Relaxed point defects in CoGa2Al6 (P-62m)

Each is one defect in a periodic cell, named by the atoms that it adds and removes. Nearby atoms may have rearranged, and its site needn't be the most stable one. Unless it was free, the lattice is the bulk crystal's, which may come from another functional.

One interstitial B atom (Al54BCo9Ga18), relaxed in r2SCAN with the lattice free:
82
Lattice="0 0.0001 -10.7907 0.0331 -11.6575 -0.0001 -10.1226 -5.8001 -0.0001" pbc="T T T"
Ga -10.096 -13.591 -9.05
Al -2.525 -7.18 -9.054
Ga -3.41 -1.959 -9.061
Al -9.296 -16.076 -9.01
Al -8.32 -11.675 -8.99
Al -1.622 -11.684 -9.011
Al -5.893 -10.235 -8.985
Ga -3.333 -9.677 -9.015
Ga -6.719 -7.763 -9.043
Al -9.291 -7.24 -8.99
Al -5.903 -13.054 -8.939
Ga -10.028 -9.734 -8.89
Al -4.996 -5.826 -8.912
Al -2.453 -4.384 -8.861
Ga -6.768 -15.547 -8.795
Al -7.98 -13.726 -7.163
Co -6.705 -11.634 -7.168
Al -4.254 -11.599 -7.161
Al -7.916 -9.51 -7.205
Al -1.183 -9.55 -7.218
Al -4.542 -7.969 -7.21
Al -7.682 -5.876 -7.2
Al -0.869 -5.918 -7.182
Co -3.334 -5.832 -7.2
Al -1.268 -2.115 -7.223
Co -0.002 -0.022 -7.198
Al -4.524 -3.676 -7.145
Al -9.254 -16.064 -5.401
Ga -10.091 -13.604 -5.401
Al -5.884 -13.071 -5.401
Al -1.6 -11.657 -5.401
Al -8.366 -11.617 -5.401
Al -5.887 -10.187 -5.401
Ga -10.106 -9.697 -5.401
Ga -3.316 -9.7 -5.401
Ga -6.729 -7.741 -5.401
Al -9.32 -7.242 -5.401
Al -2.531 -7.248 -5.401
Al -4.966 -5.826 -5.401
Al -2.501 -4.429 -5.401
Ga -6.724 -3.89 -5.401
Ga -3.363 -1.93 -5.401
Al -4.524 -3.676 -3.658
Al -7.98 -13.726 -3.64
Co -6.705 -11.635 -3.635
Al -4.254 -11.599 -3.642
Al -7.916 -9.51 -3.598
Al -1.183 -9.55 -3.584
Al -4.542 -7.969 -3.593
Al -7.682 -5.877 -3.602
Al -0.869 -5.918 -3.62
Co -3.334 -5.832 -3.603
Al -1.268 -2.115 -3.579
Co -0.002 -0.022 -3.604
Ga -6.768 -15.547 -2.008
Al -5.903 -13.054 -1.864
Ga -10.028 -9.734 -1.913
Al -4.996 -5.826 -1.891
Al -2.453 -4.384 -1.941
Al -9.296 -16.076 -1.793
Ga -10.096 -13.591 -1.753
Al -8.32 -11.675 -1.813
Al -1.622 -11.684 -1.792
Al -5.893 -10.235 -1.818
Ga -3.333 -9.677 -1.788
Ga -6.719 -7.763 -1.76
Al -9.291 -7.24 -1.813
Al -2.525 -7.18 -1.748
Ga -3.41 -1.959 -1.741
Al -7.88 -13.825 -0.006
Co -6.689 -11.683 -0.006
Al -4.263 -11.584 -0.006
Al -7.954 -9.572 -0.006
Al -1.208 -9.574 -0.006
Al -4.583 -7.847 -0.006
Al -7.673 -5.785 -0.006
Al -0.845 -5.743 -0.006
Co -3.349 -5.603 -0.006
Al -5.15 -3.891 -0.006
B -3.033 -3.435 -0.006
Al -1.122 -2.251 -0.006
Co -0.019 -0.062 -0.006
